Relaxed structures: C2/m Nb2Se(001) on P63/mmc Mg(0001)

4 cells of Nb2Se(001) on 11 of Mg(0001), with [1-30] along [5-4-10]; the film is strained by +2.4% and −4.3% in the plane and +1.2% along its normal. The learned potential PET-MAD placed the film on the substrate, for up to three pairs of terminations. DFT then relaxed up to 6 Å on each side of the interface, with the rest of the substrate held and the rest of the film rigid, and the same atoms of each slab alone.

The interface (55 Mg, 64 Nb and 32 Se atoms), relaxed in r2SCAN+rVV10:
151
Lattice="-1.5709 8.1625 0 -10.9962 -2.7208 0 0 0 43.2" pbc="T T F"
Mg -9.425 -1.814 7.016
Mg -10.996 0.907 7.016
Mg -7.854 0.907 7.016
Mg -4.713 0.907 7.016
Mg -1.571 0.907 7.016
Mg -9.425 3.628 7.016
Mg -6.283 3.628 7.016
Mg -3.142 3.628 7.016
Mg -7.854 6.349 7.016
Mg -4.713 6.349 7.016
Mg -1.571 6.349 7.016
Mg -10.995 -0.908 9.632
Mg -7.853 -0.908 9.632
Mg -4.711 -0.908 9.632
Mg -9.424 1.813 9.632
Mg -6.282 1.813 9.632
Mg -3.14 1.813 9.632
Mg -10.995 4.534 9.632
Mg -7.853 4.534 9.632
Mg -4.711 4.534 9.632
Mg -1.57 4.534 9.632
Mg -3.14 7.255 9.632
Mg -9.425 -1.814 12.229
Mg -10.996 0.907 12.229
Mg -7.854 0.907 12.229
Mg -4.713 0.907 12.229
Mg -1.571 0.907 12.229
Mg -9.425 3.628 12.229
Mg -6.283 3.628 12.229
Mg -3.142 3.628 12.229
Mg -7.854 6.349 12.229
Mg -4.713 6.349 12.229
Mg -1.571 6.349 12.229
Mg -6.306 1.837 14.718
Mg -3.119 1.841 14.733
Mg -3.177 7.279 14.737
Mg -4.735 -0.934 14.757
Mg -9.429 1.843 14.782
Mg -11.012 4.555 14.814
Mg -1.592 4.556 14.824
Mg -10.968 -0.901 14.861
Mg -7.853 -0.918 14.867
Mg -7.866 4.534 14.892
Mg -4.731 4.515 14.866
Mg -4.668 0.911 17.107
Mg -7.786 0.909 17.328
Mg -1.61 0.963 17.341
Mg -1.72 6.436 17.304
Mg -10.979 1.026 17.425
Mg -4.756 6.358 17.356
Mg -3.192 3.594 17.486
Mg -9.483 3.666 17.511
Mg -9.465 -1.833 17.626
Mg -6.343 3.513 17.589
Mg -7.834 6.416 17.572
Se -7.799 -0.411 19.889
Nb -5.518 0.817 19.891
Se -2.978 5.024 19.878
Se -6.084 6.558 19.871
Nb -3.547 7.503 19.913
Nb -8.4 2.105 19.975
Nb -11.58 3.485 19.962
Se -10.866 0.998 20.05
Se -10.679 -2.196 20.328
Se -2.933 1.76 20.283
Se -6.003 3.305 20.342
Se -9.144 4.574 20.358
Nb -6.481 -1.6 21.998
Nb -9.617 -0.254 22.036
Nb -1.776 3.821 22.015
Nb -4.908 5.22 21.98
Nb -3.873 -0.175 22.166
Nb -7.009 1.174 22.186
Nb -10.142 2.545 22.213
Nb -2.285 6.608 22.187
Nb -1.296 1.108 22.337
Nb -4.428 2.476 22.339
Nb -7.56 3.85 22.378
Nb -10.698 5.194 22.38
Nb -8.03 -0.837 24.307
Nb -11.181 0.523 24.31
Nb -3.323 4.605 24.298
Nb -6.455 5.973 24.3
Nb -5.481 0.458 24.493
Nb -8.623 1.819 24.493
Nb -11.765 3.179 24.493
Nb -3.91 7.26 24.493
Nb -10.704 -2.22 24.695
Nb -2.85 1.861 24.695
Nb -5.992 3.222 24.695
Nb -9.134 4.582 24.695
Se -6.443 -1.571 26.304
Se -9.584 -0.211 26.304
Se -1.73 3.87 26.304
Se -4.872 5.231 26.304
Se -1.596 0.634 26.727
Se -4.738 1.994 26.727
Se -7.879 3.355 26.727
Se -11.021 4.715 26.727
Nb -4.008 -0.477 26.903
Nb -7.149 0.884 26.903
Nb -10.291 2.244 26.903
Nb -2.437 6.325 26.903
Nb -2.013 -0.234 29.179
Nb -5.155 1.127 29.179
Nb -8.297 2.487 29.179
Nb -11.438 3.848 29.179
Se -7.566 0.014 29.354
Se -10.708 1.375 29.354
Se -2.853 5.456 29.354
Se -5.995 6.816 29.354
Se -10.572 -1.86 29.778
Se -2.718 2.221 29.778
Se -5.859 3.581 29.778
Se -9.001 4.942 29.778
Nb -6.302 -1.208 31.386
Nb -9.444 0.152 31.386
Nb -1.589 4.234 31.386
Nb -4.731 5.594 31.386
Nb -3.677 0.193 31.588
Nb -6.819 1.553 31.588
Nb -9.961 2.914 31.588
Nb -2.106 6.995 31.588
Nb -1.129 1.488 31.773
Nb -4.271 2.849 31.773
Nb -7.413 4.209 31.773
Nb -10.554 5.569 31.773
Nb -7.857 -0.532 33.731
Nb -10.998 0.829 33.731
Nb -3.144 4.91 33.731
Nb -6.286 6.27 33.731
Nb -5.285 0.815 33.917
Nb -8.427 2.176 33.917
Nb -11.569 3.536 33.917
Nb -3.715 7.618 33.917
Nb -10.499 -1.825 34.12
Nb -2.644 2.257 34.12
Nb -5.786 3.617 34.12
Nb -8.928 4.977 34.12
Se -6.26 -1.258 35.792
Se -9.402 0.103 35.792
Se -1.547 4.184 35.792
Se -4.689 5.545 35.792
Nb -3.84 -0.141 35.987
Nb -6.982 1.219 35.987
Nb -10.124 2.58 35.987
Nb -2.269 6.661 35.987
Se -1.439 0.958 36.202
Se -4.581 2.319 36.202
Se -7.723 3.679 36.202
Se -10.864 5.04 36.202

The strained slab of C2/m Nb2Se(001) alone (64 Nb and 32 Se atoms), relaxed in r2SCAN+rVV10:
96
Lattice="-1.5709 8.1625 0 -10.9962 -2.7208 0 0 0 30.24" pbc="T T F"
Se -7.685 -0.372 6.95
Se -10.826 0.99 6.95
Se -6.113 6.431 6.95
Se -2.972 5.07 6.95
Nb -5.295 0.708 7.174
Nb -8.434 2.068 7.174
Nb -11.578 3.429 7.174
Nb -3.721 7.51 7.174
Se -10.723 -2.247 7.383
Se -2.869 1.833 7.383
Se -6.01 3.195 7.383
Se -9.152 4.553 7.383
Nb -9.631 -0.305 9.078
Nb -1.777 3.776 9.078
Nb -4.919 5.136 9.078
Nb -8.06 6.496 9.078
Nb -3.858 -0.22 9.251
Nb -7 1.14 9.251
Nb -10.142 2.501 9.251
Nb -2.288 6.582 9.251
Nb -1.273 1.1 9.432
Nb -4.415 2.46 9.432
Nb -7.557 3.82 9.432
Nb -10.699 5.181 9.432
Nb -8.025 -0.852 11.381
Nb -11.166 0.509 11.381
Nb -3.312 4.59 11.381
Nb -6.454 5.951 11.381
Nb -5.468 0.446 11.572
Nb -8.61 1.806 11.572
Nb -11.752 3.166 11.572
Nb -3.897 7.248 11.572
Nb -10.691 -2.232 11.774
Nb -2.837 1.849 11.774
Nb -5.979 3.209 11.774
Nb -9.12 4.57 11.774
Se -6.429 -1.584 13.383
Se -9.571 -0.223 13.383
Se -1.717 3.858 13.383
Se -4.858 5.218 13.383
Se -1.583 0.621 13.806
Se -4.724 1.982 13.806
Se -7.866 3.342 13.806
Se -11.008 4.702 13.806
Nb -3.995 -0.489 13.983
Nb -7.136 0.871 13.983
Nb -10.278 2.231 13.983
Nb -2.424 6.313 13.983
Nb -2 -0.246 16.258
Nb -5.142 1.115 16.258
Nb -8.283 2.475 16.258
Nb -11.425 3.835 16.258
Se -7.553 0.002 16.433
Se -10.694 1.362 16.433
Se -2.84 5.443 16.433
Se -5.982 6.804 16.433
Se -10.559 -1.873 16.857
Se -2.705 2.208 16.857
Se -5.846 3.569 16.857
Se -8.988 4.929 16.857
Nb -6.289 -1.221 18.465
Nb -9.43 0.14 18.465
Nb -1.576 4.221 18.465
Nb -4.718 5.581 18.465
Nb -3.664 0.18 18.667
Nb -6.806 1.541 18.667
Nb -9.947 2.901 18.667
Nb -2.093 6.982 18.667
Nb -1.116 1.476 18.852
Nb -4.258 2.836 18.852
Nb -7.399 4.196 18.852
Nb -10.541 5.557 18.852
Nb -7.844 -0.544 20.81
Nb -10.985 0.816 20.81
Nb -3.131 4.897 20.81
Nb -6.273 6.258 20.81
Nb -5.272 0.803 20.997
Nb -8.414 2.163 20.997
Nb -11.556 3.524 20.997
Nb -3.701 7.605 20.997
Nb -10.486 -1.837 21.2
Nb -2.631 2.244 21.2
Nb -5.773 3.605 21.2
Nb -8.915 4.965 21.2
Se -6.247 -1.27 22.872
Se -9.388 0.09 22.872
Se -1.534 4.172 22.872
Se -4.676 5.532 22.872
Nb -3.827 -0.154 23.067
Nb -6.969 1.207 23.067
Nb -10.11 2.567 23.067
Nb -2.256 6.649 23.067
Se -1.426 0.946 23.281
Se -4.568 2.306 23.281
Se -7.71 3.667 23.281
Se -10.851 5.027 23.281
